Relaxed structures from a DFT study of the gas-phase protolysis GeH4 + CH3OH → GeH3OCH3 + H2

They can include metastable forms and fragments. Learned potentials proposed many of the starting structures.

A free molecule (1 C, 1 Ge, 6 H and 1 O atoms, singlet), relaxed in ωB97X-D3(BJ):
9
pbc="F F F"
C 0.198 0.261 -1.33
H -0.115 0.039 -2.363
H 1.275 0.022 -1.239
H 0.07 1.347 -1.157
O -0.593 -0.513 -0.448
Ge -0.271 -0.325 1.292
H -0.5 1.148 1.683
H 1.194 -0.714 1.57
H -1.256 -1.265 1.992
